Relaxed structures from a DFT study of F on O's site in HfO2 (Pca21)

They can include metastable forms and reference structures, such as a clean host or a free molecule. Learned potentials proposed many of the starting structures, and made any amorphous part.

A periodic cell (FHf48O95, charge +1), relaxed in HSE06:
144
Lattice="-5.245 -10.0681 5.0615 -5.245 5.0341 -10.1229 5.245 -5.0341 -10.1229" pbc="T T T"
Hf -0.161 -1.177 -17.712
O -1.406 0.18 -16.454
O -1.414 -4.848 -16.447
O -0.706 -2.183 -15.917
Hf -2.458 -6.207 -15.174
Hf 0.169 -3.867 -15.18
Hf -2.449 -1.198 -15.206
O -3.84 -5.218 -13.914
O -1.217 -4.842 -13.916
O -3.834 -0.216 -13.939
O -1.224 0.185 -13.93
O -4.544 -7.888 -13.369
O -1.918 -7.197 -13.364
O -4.544 -2.861 -13.371
O 0.709 -2.863 -13.374
O -1.915 -2.167 -13.379
Hf -2.796 -3.855 -12.65
Hf -2.76 1.107 -12.749
Hf -2.798 -8.864 -12.62
Hf -5.418 -6.203 -12.643
Hf -0.169 -6.201 -12.646
Hf 2.457 -3.864 -12.646
Hf -0.163 -1.187 -12.646
O -4.035 -10.25 -11.38
O -1.412 -9.881 -11.387
O -4.027 -5.213 -11.382
O 1.223 -5.223 -11.387
O 3.858 -4.86 -11.389
O -1.404 -4.833 -11.382
O -4.041 -0.091 -11.396
O -1.434 0.208 -11.394
O -3.344 -2.834 -10.855
O -3.334 -7.887 -10.831
O -5.954 -7.203 -10.837
O -0.707 -7.204 -10.843
O 1.916 -2.863 -10.844
O -5.946 -2.158 -10.823
O -0.705 -2.161 -10.838
F -3.292 2.2 -10.818
Hf -2.456 -11.241 -10.115
Hf -5.073 -8.889 -10.121
Hf 0.166 -8.89 -10.113
Hf -2.446 -6.198 -10.114
Hf 2.803 -6.211 -10.115
Hf -5.077 -3.861 -10.113
Hf 0.176 -3.858 -10.116
Hf -2.453 -1.171 -10.114
Hf -5.173 1.12 -10.075
O -3.844 -10.256 -8.853
O -1.219 -9.879 -8.854
O -3.836 -5.219 -8.855
O 1.419 -5.224 -8.861
O 4.043 -4.856 -8.857
O -1.211 -4.845 -8.851
O -3.851 -0.182 -8.867
O -1.223 0.196 -8.86
O -6.463 -4.858 -8.85
O -6.478 0.169 -8.841
O -4.522 2.183 -8.359
O -1.918 -12.244 -8.313
O -4.548 -7.899 -8.306
O 0.704 -7.896 -8.31
O -7.168 -7.214 -8.294
O -1.921 -7.204 -8.309
O 3.343 -7.226 -8.321
O -4.538 -2.869 -8.301
O 0.706 -2.864 -8.306
O -7.162 -2.181 -8.302
O -1.919 -2.168 -8.316
Hf -0.179 -11.247 -7.585
Hf -2.797 -8.892 -7.584
Hf 2.435 -8.898 -7.579
Hf -5.411 -6.211 -7.584
Hf -0.172 -6.211 -7.584
Hf -8.043 -3.862 -7.592
Hf -2.785 -3.864 -7.588
Hf 2.454 -3.861 -7.584
Hf -5.414 -1.195 -7.567
Hf -0.17 -1.173 -7.592
Hf -2.794 1.181 -7.587
O 1.206 -10.263 -6.32
O -4.044 -10.25 -6.322
O -1.418 -9.885 -6.321
O -9.233 -5.265 -6.308
O -4.02 -5.226 -6.322
O 1.212 -5.224 -6.331
O -6.616 -4.801 -6.319
O -1.404 -4.842 -6.315
O -4.026 -0.184 -6.331
O -1.406 0.19 -6.329
O -0.708 -12.247 -5.777
O -3.342 -7.888 -5.777
O 1.906 -7.904 -5.785
O -5.991 -7.196 -5.775
O -0.713 -7.21 -5.78
O -8.568 -2.876 -5.775
O -3.319 -2.856 -5.784
O 1.924 -2.878 -5.759
O -5.941 -2.156 -5.761
O -0.698 -2.168 -5.777
O -3.336 2.18 -5.797
Hf 0.176 -13.927 -5.053
Hf -2.457 -11.247 -5.052
Hf -5.079 -8.884 -5.055
Hf 0.159 -8.899 -5.052
Hf 0.164 -3.861 -5.057
Hf -5.039 -3.838 -5.057
Hf -2.444 -1.167 -5.055
Hf -2.449 -6.21 -5.049
Hf -7.627 -6.08 -5.01
O -3.847 -10.255 -3.797
O -1.222 -9.881 -3.79
O -9.066 -5.198 -3.777
O -3.833 -5.217 -3.788
O -6.45 -4.83 -3.794
O -1.205 -4.849 -3.778
O -3.834 -0.186 -3.797
O -1.216 0.186 -3.796
O -7.157 -7.198 -3.267
O -1.901 -2.177 -3.25
O -1.921 -12.238 -3.243
O -4.539 -7.894 -3.249
O -1.915 -7.206 -3.237
O -4.53 -2.855 -3.244
O 0.733 -2.878 -3.222
Hf -2.794 -8.902 -2.528
Hf -5.407 -6.215 -2.509
Hf -0.173 -6.216 -2.512
Hf -2.793 -3.857 -2.519
Hf -0.164 -1.181 -2.534
O -4.027 -10.265 -1.264
O -1.407 -9.873 -1.257
O -4.039 -5.222 -1.255
O -1.435 -4.861 -1.244
O -3.334 -7.907 -0.72
O -5.953 -7.21 -0.719
O -3.317 -2.864 -0.711
O -0.66 -2.194 -0.721
Hf -2.454 -11.245 0.008
Hf -5.08 -8.902 0.003
Hf -2.479 -6.232 0.013
O -3.844 -10.262 1.27
O -3.845 -5.227 1.273
O -4.538 -7.902 1.814

A periodic cell (FHf48O95, charge -1), relaxed in HSE06:
144
Lattice="-5.245 -10.0681 5.0615 -5.245 5.0341 -10.1229 5.245 -5.0341 -10.1229" pbc="T T T"
Hf -0.135 -1.143 -17.699
O -1.369 -4.827 -16.476
O -1.409 0.192 -16.436
O -0.71 -2.167 -15.904
O -3.323 -2.901 -15.849
Hf -2.427 -6.21 -15.259
Hf 0.179 -3.856 -15.201
Hf -2.459 -1.182 -15.182
O -3.82 -5.236 -13.948
O -1.22 -4.828 -13.942
O -3.854 -0.201 -13.924
O -1.243 0.178 -13.903
O -1.906 -7.212 -13.572
O -4.532 -2.872 -13.382
O 0.71 -2.863 -13.379
O -1.92 -2.173 -13.354
O -4.503 -7.881 -13.317
Hf -0.191 -6.211 -12.729
Hf 2.454 -3.869 -12.652
Hf -5.409 -6.219 -12.613
Hf -2.79 -3.872 -12.629
Hf -0.183 -1.187 -12.633
Hf -2.8 1.171 -12.645
Hf -2.682 -8.771 -12.514
O -1.479 -10.022 -11.374
O 1.232 -5.257 -11.434
O -4.059 -5.169 -11.442
O -1.358 -4.903 -11.391
O 3.856 -4.823 -11.379
O -4.033 -0.182 -11.391
O -1.407 0.184 -11.374
O -4.056 -10.232 -11.349
O -0.995 -7.553 -11.329
O -5.971 -7.206 -10.826
O -3.319 -2.858 -10.844
O 1.919 -2.875 -10.845
O -5.958 -2.176 -10.847
O -0.705 -2.198 -10.833
O -3.323 2.189 -10.841
O -3.364 -7.885 -10.717
Hf -2.485 -11.255 -10.096
Hf -5.09 -8.893 -10.087
Hf 2.817 -6.174 -10.123
Hf -5.066 -3.888 -10.13
Hf 0.176 -3.922 -10.134
Hf -2.437 -1.186 -10.107
Hf -5.063 1.188 -10.124
Hf 0.133 -8.686 -10.005
Hf -2.23 -6.281 -10.017
O -3.851 -5.256 -8.871
O 1.459 -5.158 -8.867
O -6.471 -4.839 -8.851
O -3.835 -0.169 -8.876
O -6.46 0.199 -8.879
O -1.197 0.191 -8.851
O -3.871 -10.28 -8.828
O -1.255 -9.839 -8.841
O 4.064 -4.84 -8.846
O -1.304 -4.653 -8.815
O -1.914 -12.228 -8.276
O -7.167 -7.207 -8.306
O 3.32 -7.184 -8.308
O -4.535 -2.861 -8.338
O 0.707 -2.857 -8.304
O -7.174 -2.153 -8.317
O -1.955 -2.115 -8.264
O -4.536 2.187 -8.317
O -4.577 -7.94 -8.233
O 0.7 -7.96 -8.13
O -1.973 -7.179 -8.122
Hf -0.168 -6.161 -7.779
Hf -0.17 -11.228 -7.612
Hf -2.823 -8.92 -7.551
Hf 2.478 -8.884 -7.586
Hf -5.417 -6.21 -7.595
Hf -8.037 -3.853 -7.589
Hf -2.818 -3.865 -7.594
Hf 2.463 -3.845 -7.562
Hf -5.401 -1.168 -7.633
Hf -0.171 -1.192 -7.583
Hf -2.781 1.166 -7.592
O -4.023 -10.259 -6.299
O 1.249 -10.294 -6.341
O -1.371 -9.853 -6.298
O 1.219 -5.251 -6.347
O -9.275 -5.221 -6.302
O -4.051 -5.219 -6.315
O -1.41 -4.931 -6.32
O -6.661 -4.842 -6.313
O -4.024 -0.199 -6.348
O -1.411 0.176 -6.315
O -5.933 -2.171 -5.854
O -0.68 -12.219 -5.757
O -5.933 -7.195 -5.764
O -8.572 -2.859 -5.812
O -3.318 -2.881 -5.775
O 1.907 -2.871 -5.766
O -0.706 -2.198 -5.774
O -3.337 2.17 -5.798
O -3.281 -7.904 -5.714
F -0.663 -7.232 -5.698
Hf 0.164 -3.9 -5.073
Hf -5.097 -3.843 -5.058
Hf -2.452 -1.195 -5.059
Hf 0.217 -13.91 -5.016
Hf -2.443 -11.261 -5.046
Hf 0.245 -9.016 -5.018
Hf -5.071 -8.876 -5.033
Hf -7.689 -6.188 -5.015
Hf -2.53 -6.155 -5.022
O -3.819 -10.254 -3.78
O -1.195 -9.893 -3.772
O -9.028 -5.181 -3.752
O -3.835 -5.207 -3.785
O -1.227 -4.852 -3.794
O -6.41 -4.843 -3.76
O -3.832 -0.172 -3.832
O -1.212 0.185 -3.788
O -7.149 -7.227 -3.251
O -1.907 -7.21 -3.271
O -4.492 -2.822 -3.324
O -1.913 -12.246 -3.249
O -4.536 -7.889 -3.228
O 0.7 -2.872 -3.249
O -1.914 -2.16 -3.225
Hf -2.793 -8.889 -2.521
Hf -5.426 -6.2 -2.46
Hf -0.176 -6.222 -2.513
Hf -2.817 -3.844 -2.502
Hf -0.161 -1.174 -2.518
O -4.035 -10.264 -1.251
O -4.047 -5.169 -1.258
O -1.416 -4.835 -1.268
O -1.433 -9.886 -1.248
O -3.338 -7.882 -0.727
O -5.964 -7.245 -0.683
O -3.374 -2.812 -0.689
O -0.717 -2.169 -0.718
Hf -2.466 -11.244 0.016
Hf -5.078 -8.906 0.01
Hf -2.484 -6.182 -0.003
O -3.841 -10.26 1.285
O -3.848 -5.2 1.266
O -4.539 -7.889 1.807

A periodic cell (FHf48O95, charge +1), relaxed in DD-r2SCAN (21.2% exact exchange):
144
Lattice="-5.2256 -10.0338 5.043 -5.2256 5.0169 -10.086 5.2256 -5.0169 -10.086" pbc="T T T"
Hf -0.159 -1.17 -17.651
O -1.399 -4.826 -16.391
O -1.392 0.186 -16.397
O -0.696 -2.168 -15.85
Hf -2.44 -1.191 -15.153
Hf -2.449 -6.184 -15.122
Hf 0.168 -3.855 -15.127
O -3.833 -5.206 -13.867
O -1.22 -4.82 -13.869
O -3.827 -0.22 -13.89
O -1.226 0.189 -13.883
O -4.533 -7.869 -13.311
O -1.916 -7.165 -13.306
O -4.533 -2.858 -13.313
O 0.701 -2.861 -13.315
O -1.914 -2.152 -13.32
Hf -2.75 1.105 -12.703
Hf -2.786 -8.837 -12.578
Hf -5.397 -6.179 -12.6
Hf -0.167 -6.178 -12.603
Hf 2.449 -3.853 -12.602
Hf -2.784 -3.844 -12.607
Hf -0.161 -1.181 -12.603
O 3.852 -4.837 -11.351
O -4.016 -0.098 -11.355
O -1.42 0.214 -11.356
O -4.011 -10.222 -11.343
O -1.398 -9.842 -11.349
O -4.004 -5.202 -11.345
O 1.227 -5.211 -11.348
O -1.39 -4.811 -11.345
O -3.314 -7.869 -10.782
O -5.924 -7.17 -10.787
O -0.697 -7.172 -10.794
O 1.917 -2.861 -10.794
O -3.324 -2.833 -10.806
O -5.916 -2.142 -10.774
O -0.695 -2.145 -10.788
F -3.276 2.183 -10.77
Hf -2.447 -11.201 -10.081
Hf -5.054 -8.861 -10.088
Hf 0.165 -8.862 -10.079
Hf -2.438 -6.175 -10.08
Hf 2.792 -6.188 -10.081
Hf -5.058 -3.849 -10.079
Hf 0.175 -3.847 -10.082
Hf -2.444 -1.165 -10.08
Hf -5.15 1.116 -10.043
O -3.836 -10.227 -8.825
O -1.221 -9.84 -8.826
O -3.829 -5.207 -8.826
O 1.406 -5.212 -8.832
O -6.446 -4.835 -8.821
O -1.214 -4.822 -8.823
O 4.02 -4.833 -8.828
O -3.843 -0.187 -8.837
O -6.459 0.176 -8.813
O -1.226 0.201 -8.831
O -1.917 -12.194 -8.273
O -4.538 -7.88 -8.267
O 0.696 -7.876 -8.27
O -7.149 -7.181 -8.253
O -1.92 -7.172 -8.269
O 3.325 -7.193 -8.281
O -4.527 -2.867 -8.261
O 0.698 -2.862 -8.265
O -7.141 -2.165 -8.262
O -1.918 -2.153 -8.275
O -4.508 2.17 -8.32
Hf -0.176 -11.206 -7.56
Hf -2.785 -8.864 -7.56
Hf 2.428 -8.869 -7.554
Hf -5.39 -6.188 -7.56
Hf -0.17 -6.188 -7.56
Hf -8.011 -3.85 -7.567
Hf -2.773 -3.853 -7.563
Hf 2.446 -3.849 -7.559
Hf -0.169 -1.168 -7.567
Hf -2.782 1.175 -7.562
Hf -5.393 -1.188 -7.543
O -4.02 -10.221 -6.303
O 1.21 -10.234 -6.3
O -1.404 -9.845 -6.302
O -9.192 -5.253 -6.29
O -3.998 -5.214 -6.302
O 1.217 -5.212 -6.31
O -6.585 -4.781 -6.299
O -1.391 -4.82 -6.296
O -4.003 -0.189 -6.311
O -1.392 0.195 -6.309
O 1.907 -7.885 -5.754
O -3.299 -2.854 -5.752
O -3.316 2.165 -5.765
O -0.698 -12.197 -5.745
O -3.323 -7.869 -5.747
O -5.965 -7.167 -5.746
O -0.703 -7.178 -5.75
O -8.529 -2.874 -5.744
O 1.924 -2.877 -5.726
O -0.688 -2.153 -5.745
O -5.912 -2.142 -5.731
Hf 0.174 -13.881 -5.038
Hf -2.448 -11.206 -5.037
Hf -5.06 -8.856 -5.04
Hf 0.158 -8.87 -5.037
Hf -2.44 -6.187 -5.034
Hf -7.601 -6.06 -4.997
Hf -5.022 -3.827 -5.041
Hf 0.163 -3.85 -5.041
Hf -2.436 -1.162 -5.04
O -3.839 -10.226 -3.787
O -1.224 -9.841 -3.781
O -9.041 -5.187 -3.768
O -3.827 -5.206 -3.778
O -6.435 -4.808 -3.784
O -1.208 -4.826 -3.769
O -3.827 -0.192 -3.786
O -1.219 0.192 -3.785
O -1.92 -12.188 -3.221
O -4.528 -7.875 -3.227
O -7.137 -7.167 -3.248
O -1.914 -7.173 -3.216
O -4.52 -2.853 -3.223
O 0.723 -2.875 -3.199
O -1.901 -2.162 -3.228
Hf -2.783 -8.873 -2.522
Hf -5.386 -6.191 -2.504
Hf -0.171 -6.192 -2.506
Hf -2.782 -3.846 -2.513
Hf -0.162 -1.175 -2.527
O -4.004 -10.236 -1.263
O -1.393 -9.833 -1.256
O -4.015 -5.21 -1.255
O -1.421 -4.838 -1.244
O -3.314 -7.887 -0.707
O -5.924 -7.178 -0.708
O -3.297 -2.862 -0.699
O -0.65 -2.177 -0.708
Hf -2.444 -11.205 0.004
Hf -5.061 -8.873 0.001
Hf -2.468 -6.208 0.009
O -3.837 -10.232 1.261
O -3.837 -5.215 1.265
O -4.527 -7.882 1.818

A periodic cell (FHf48O95, charge -1), relaxed in DD-r2SCAN (21.2% exact exchange):
144
Lattice="-5.2256 -10.0338 5.043 -5.2256 5.0169 -10.086 5.2256 -5.0169 -10.086" pbc="T T T"
Hf -0.136 -1.14 -17.638
O -1.361 -4.807 -16.421
O -1.4 0.193 -16.38
O -3.309 -2.901 -15.782
O -0.704 -2.154 -15.836
Hf -2.423 -6.19 -15.209
Hf 0.175 -3.846 -15.149
Hf -2.455 -1.18 -15.13
O -3.819 -5.229 -13.902
O -1.228 -4.807 -13.896
O -3.852 -0.21 -13.876
O -1.251 0.179 -13.856
O -1.91 -7.183 -13.523
O -4.493 -7.866 -13.255
O -4.525 -2.873 -13.326
O 0.698 -2.865 -13.32
O -1.923 -2.162 -13.295
Hf -0.194 -6.19 -12.69
Hf -5.391 -6.199 -12.572
Hf -2.781 -3.867 -12.586
Hf 2.443 -3.86 -12.609
Hf -0.186 -1.183 -12.591
Hf -2.793 1.162 -12.602
Hf -2.669 -8.745 -12.47
O -4.035 -5.166 -11.402
O 1.227 -5.248 -11.393
O -1.348 -4.887 -11.351
O -4.013 -0.191 -11.352
O -4.034 -10.206 -11.313
O -1.463 -9.983 -11.327
O -0.994 -7.526 -11.298
O 3.845 -4.803 -11.341
O -1.398 0.187 -11.335
O -5.944 -7.177 -10.777
O -3.303 -2.86 -10.798
O 1.916 -2.874 -10.796
O -5.933 -2.165 -10.799
O -0.7 -2.184 -10.783
O -3.308 2.172 -10.792
O -3.346 -7.875 -10.659
Hf -2.479 -11.216 -10.061
Hf -5.076 -8.87 -10.053
Hf 2.802 -6.154 -10.089
Hf -5.048 -3.882 -10.097
Hf 0.174 -3.904 -10.1
Hf -2.434 -1.182 -10.074
Hf -5.049 1.179 -10.091
Hf 0.119 -8.658 -9.969
Hf -2.225 -6.267 -9.98
O -6.447 0.201 -8.851
O -3.869 -10.254 -8.799
O -1.266 -9.799 -8.808
O -3.845 -5.247 -8.844
O 1.442 -5.151 -8.84
O -6.456 -4.821 -8.823
O 4.039 -4.821 -8.817
O -1.301 -4.644 -8.792
O -3.831 -0.178 -8.846
O -1.205 0.191 -8.822
O -7.152 -7.178 -8.267
O 3.296 -7.156 -8.268
O -4.527 -2.862 -8.301
O 0.697 -2.857 -8.266
O -7.158 -2.141 -8.277
O -4.53 2.168 -8.277
O -1.918 -12.182 -8.236
O -4.575 -7.926 -8.191
O -1.955 -2.108 -8.229
O 0.681 -7.95 -8.082
O -1.991 -7.139 -8.061
Hf -0.174 -6.151 -7.747
Hf -0.172 -11.19 -7.588
Hf 2.465 -8.86 -7.563
Hf -5.4 -6.19 -7.57
Hf -2.808 -3.857 -7.571
Hf -8.011 -3.845 -7.565
Hf -5.385 -1.166 -7.609
Hf -0.173 -1.188 -7.558
Hf -2.774 1.158 -7.566
Hf -2.819 -8.893 -7.524
Hf 2.45 -3.841 -7.54
O 1.245 -10.265 -6.323
O -4.005 -10.234 -6.279
O -1.363 -9.816 -6.278
O -9.237 -5.211 -6.283
O -4.032 -5.21 -6.298
O 1.218 -5.244 -6.327
O -1.4 -4.908 -6.301
O -6.633 -4.823 -6.293
O -4.005 -0.207 -6.328
O -1.402 0.178 -6.296
O -8.54 -2.858 -5.785
O -5.907 -2.159 -5.826
O -3.322 2.153 -5.768
O -0.675 -12.172 -5.726
O -3.268 -7.892 -5.677
O -5.909 -7.166 -5.732
F -0.659 -7.199 -5.667
O -3.302 -2.881 -5.749
O 1.903 -2.874 -5.736
O -0.701 -2.186 -5.744
Hf 0.159 -3.891 -5.059
Hf 0.212 -13.868 -5
Hf -2.438 -11.222 -5.029
Hf 0.238 -8.988 -5.006
Hf -5.058 -8.852 -5.017
Hf -7.665 -6.169 -4.999
Hf -2.523 -6.137 -5.011
Hf -5.081 -3.836 -5.044
Hf -2.447 -1.193 -5.044
O -3.817 -10.229 -3.769
O -1.203 -9.857 -3.763
O -3.832 -5.2 -3.778
O -1.235 -4.833 -3.784
O -3.828 -0.179 -3.821
O -1.219 0.187 -3.778
O -9.006 -5.172 -3.742
O -6.398 -4.821 -3.745
O -1.908 -7.182 -3.251
O -4.48 -2.82 -3.31
O -1.913 -12.202 -3.228
O -4.53 -7.875 -3.204
O -7.132 -7.198 -3.23
O 0.687 -2.873 -3.228
O -1.916 -2.148 -3.204
Hf -2.785 -8.864 -2.516
Hf -5.406 -6.181 -2.454
Hf -0.178 -6.203 -2.507
Hf -2.809 -3.837 -2.497
Hf -0.164 -1.171 -2.512
O -4.015 -10.239 -1.251
O -4.022 -5.165 -1.262
O -1.404 -4.815 -1.267
O -1.421 -9.851 -1.248
O -3.321 -7.868 -0.714
O -5.939 -7.215 -0.67
O -3.363 -2.813 -0.676
O -0.712 -2.158 -0.707
Hf -2.46 -11.209 0.012
Hf -5.062 -8.881 0.006
Hf -2.479 -6.162 -0.007
O -3.837 -10.234 1.276
O -3.848 -5.191 1.255
O -4.533 -7.873 1.809

A periodic cell (FHf48O95, charge +1), relaxed in r2SCAN:
144
Lattice="-5.2462 -10.0603 5.0588 -5.2462 5.0301 -10.1176 5.2462 -5.0301 -10.1176" pbc="T T T"
Hf -0.16 -1.173 -17.708
O -1.41 -4.836 -16.44
O -1.402 0.188 -16.447
O -0.697 -2.174 -15.898
Hf -2.458 -6.2 -15.172
Hf 0.17 -3.866 -15.177
Hf -2.449 -1.194 -15.203
O -3.844 -5.222 -13.909
O -1.22 -4.831 -13.911
O -3.839 -0.223 -13.932
O -1.226 0.191 -13.925
O -4.553 -7.889 -13.352
O -4.553 -2.866 -13.354
O 0.702 -2.868 -13.357
O -1.923 -2.159 -13.362
O -1.926 -7.184 -13.347
Hf -2.761 1.106 -12.744
Hf -2.799 -8.86 -12.62
Hf -5.419 -6.196 -12.642
Hf -0.168 -6.194 -12.645
Hf -2.795 -3.854 -12.649
Hf 2.459 -3.863 -12.644
Hf -0.163 -1.184 -12.644
O -4.031 -10.25 -11.376
O -1.409 -9.866 -11.383
O -4.024 -5.217 -11.378
O 1.227 -5.227 -11.382
O -1.4 -4.822 -11.378
O 3.863 -4.848 -11.384
O -4.036 -0.099 -11.39
O -1.43 0.217 -11.389
O -3.326 -7.889 -10.816
O -5.946 -7.19 -10.821
O -0.698 -7.191 -10.827
O 1.926 -2.868 -10.828
O -3.336 -2.84 -10.839
O -0.696 -2.152 -10.822
O -5.938 -2.149 -10.807
F -3.287 2.19 -10.801
Hf -2.456 -11.23 -10.115
Hf -5.074 -8.884 -10.121
Hf 0.166 -8.885 -10.113
Hf -2.447 -6.191 -10.114
Hf 2.804 -6.204 -10.115
Hf -5.078 -3.86 -10.113
Hf 0.176 -3.857 -10.117
Hf -2.453 -1.168 -10.114
Hf -5.171 1.119 -10.076
O -3.847 -10.255 -8.85
O -1.222 -9.864 -8.851
O -3.84 -5.222 -8.852
O 1.416 -5.227 -8.858
O 4.04 -4.843 -8.854
O -3.853 -0.189 -8.863
O -1.225 0.203 -8.857
O -6.467 -4.846 -8.847
O -1.214 -4.834 -8.849
O -6.481 0.177 -8.838
O -1.926 -12.227 -8.298
O -4.557 -7.9 -8.292
O 0.697 -7.896 -8.295
O -7.178 -7.201 -8.278
O -1.929 -7.191 -8.295
O 3.335 -7.212 -8.305
O -4.546 -2.873 -8.287
O 0.699 -2.869 -8.291
O -7.171 -2.171 -8.288
O -1.927 -2.159 -8.301
O -4.53 2.175 -8.343
Hf -0.178 -11.236 -7.586
Hf -2.797 -8.887 -7.585
Hf 2.437 -8.892 -7.58
Hf -5.412 -6.204 -7.586
Hf -0.171 -6.204 -7.586
Hf -8.044 -3.86 -7.594
Hf -2.785 -3.863 -7.589
Hf 2.455 -3.86 -7.585
Hf -5.414 -1.191 -7.569
Hf -0.17 -1.171 -7.593
Hf -2.793 1.179 -7.588
O 1.21 -10.262 -6.318
O -4.04 -10.25 -6.321
O -1.414 -9.87 -6.32
O -9.231 -5.268 -6.308
O -4.017 -5.23 -6.32
O 1.216 -5.227 -6.329
O -6.614 -4.789 -6.318
O -1.401 -4.831 -6.314
O -4.023 -0.192 -6.329
O -1.402 0.197 -6.327
O -0.699 -12.23 -5.763
O -3.335 -7.889 -5.764
O 1.916 -7.905 -5.772
O -5.985 -7.185 -5.763
O -0.704 -7.198 -5.767
O -8.561 -2.88 -5.762
O -3.31 -2.861 -5.77
O -0.689 -2.16 -5.763
O -3.327 2.171 -5.782
O 1.933 -2.883 -5.745
O -5.933 -2.147 -5.748
Hf 0.176 -13.918 -5.057
Hf -2.457 -11.236 -5.055
Hf -5.079 -8.88 -5.058
Hf 0.159 -8.894 -5.055
Hf -2.449 -6.203 -5.052
Hf 0.165 -3.86 -5.06
Hf -5.04 -3.836 -5.06
Hf -2.444 -1.164 -5.058
Hf -7.628 -6.073 -5.015
O -3.85 -10.254 -3.797
O -1.225 -9.865 -3.79
O -9.072 -5.203 -3.777
O -3.838 -5.221 -3.788
O -6.456 -4.819 -3.794
O -1.208 -4.837 -3.778
O -3.838 -0.194 -3.797
O -1.219 0.193 -3.795
O -7.166 -7.187 -3.257
O -1.929 -12.221 -3.23
O -4.547 -7.895 -3.237
O -1.923 -7.193 -3.225
O -4.539 -2.86 -3.232
O 0.725 -2.882 -3.21
O -1.909 -2.169 -3.237
Hf -2.794 -8.897 -2.532
Hf -5.408 -6.208 -2.514
Hf -0.172 -6.209 -2.516
Hf -2.793 -3.856 -2.523
Hf -0.162 -1.179 -2.537
O -4.024 -10.264 -1.265
O -1.403 -9.857 -1.258
O -4.036 -5.226 -1.256
O -1.432 -4.849 -1.246
O -3.325 -7.908 -0.708
O -5.946 -7.197 -0.709
O -3.31 -2.869 -0.7
O -0.651 -2.184 -0.709
Hf -2.454 -11.235 0.002
Hf -5.081 -8.897 -0.002
Hf -2.478 -6.224 0.007
O -3.848 -10.261 1.267
O -3.847 -5.23 1.271
O -4.547 -7.902 1.824
